Relaxed point defects in SrAg (Pnma)

Each is one defect in a periodic cell, named by the atoms that it adds and removes. Nearby atoms may have rearranged, and its site needn't be the most stable one. Unless it was free, the lattice is the bulk crystal's, which may come from another functional.

One interstitial H atom (Ag16HSr16), relaxed in r2SCAN with the lattice free:
33
Lattice="-0.0091 -4.7771 -6.3852 0 -9.5542 0 -16.591 23.8856 -0.0235" pbc="T T T"
Ag -2.378 -8.363 -6.373
Ag -2.359 -3.586 -6.358
Sr -11.876 5.968 -6.285
Sr -11.977 10.746 -6.273
Ag -1.788 -5.97 -4.852
Ag -1.788 -1.202 -4.852
Sr -15.908 10.746 -4.859
Sr -7.722 1.191 -4.754
Sr -16.029 15.523 -4.843
Ag -10.087 3.581 -4.715
Sr -7.742 5.968 -4.734
Ag -10.087 8.356 -4.715
H -13.469 10.746 -4.287
Sr -3.596 1.191 -3.269
Sr -3.567 -3.586 -3.249
Ag -5.953 -1.197 -3.162
Ag -5.953 3.58 -3.162
Ag -10.713 5.968 -3.193
Sr -13.052 8.514 -3.221
Ag -10.552 10.746 -3.153
Sr -13.052 12.977 -3.221
Ag -14.781 15.523 -1.656
Sr -0.61 -6.004 -1.581
Sr -0.61 -1.168 -1.581
Ag -6.529 1.191 -1.644
Sr -8.89 3.602 -1.596
Ag -6.499 5.968 -1.631
Sr -8.89 8.334 -1.596
Ag -14.921 20.3 -1.512
Sr -4.737 -1.186 -0.056
Sr -4.737 3.569 -0.056
Ag -14.259 13.106 -0.129
Ag -14.259 17.939 -0.129

One Sr vacancy (Ag32Sr31), relaxed in r2SCAN:
63
Lattice="0 9.5333 -6.362 0 0 -12.724 -16.6759 0 -25.448" pbc="T T T"
Ag -14.288 8.363 -38.211
Sr -16.14 1.192 -36.609
Sr -16.074 5.97 -36.621
Sr -13.056 8.419 -34.865
Ag -14.868 1.192 -33.38
Ag -14.833 5.944 -33.383
Ag -14.288 3.553 -31.849
Ag -14.361 8.32 -31.818
Sr -11.935 5.9 -31.741
Sr -16.074 5.946 -30.259
Sr -16.085 1.192 -30.24
Ag -10.138 3.592 -30.177
Ag -10.111 8.319 -30.139
Ag -10.649 1.192 -28.807
Sr -13.077 8.406 -28.661
Ag -10.738 5.947 -28.617
Sr -13.056 3.498 -28.503
Sr -8.916 8.339 -27.075
Sr -8.973 3.515 -27.023
Ag -14.833 5.973 -27.021
Ag -14.886 1.192 -26.934
Ag -14.361 3.597 -25.456
Sr -4.755 8.333 -25.499
Sr -11.935 6.017 -25.379
Sr -7.728 1.192 -23.811
Ag -10.111 3.598 -23.777
Sr -7.783 5.963 -23.815
Ag -10.138 8.324 -23.815
Ag -10.656 1.192 -22.322
Sr -13.077 3.511 -22.3
Ag -10.738 5.969 -22.255
Ag -5.966 3.586 -22.24
Ag -5.991 8.347 -22.234
Ag -6.524 1.192 -20.724
Sr -8.916 3.578 -20.713
Ag -6.558 5.974 -20.721
Sr -8.973 8.402 -20.661
Sr -11.914 1.192 -19.073
Sr -4.755 3.584 -19.137
Ag -2.368 5.956 -19.066
Sr -4.767 8.334 -19.133
Ag -1.795 3.573 -17.55
Ag -1.811 8.334 -17.551
Sr -7.733 1.192 -17.473
Sr -7.783 5.954 -17.453
Sr -3.588 1.192 -15.96
Sr -3.588 5.946 -15.954
Ag -5.991 3.57 -15.872
Ag -5.966 8.331 -15.878
Ag -6.55 1.192 -14.351
Ag -6.558 5.942 -14.359
Sr -0.571 3.578 -14.283
Sr -0.566 8.337 -14.292
Sr -4.767 3.583 -12.771
Ag -2.388 1.192 -12.712
Ag -2.368 5.961 -12.704
Ag -1.811 3.582 -11.189
Ag -1.795 8.344 -11.188
Sr -3.581 1.192 -9.594
Sr -3.588 5.97 -9.592
Sr -0.566 3.579 -7.93
Sr -0.571 8.338 -7.921
Ag -2.364 1.192 -6.347
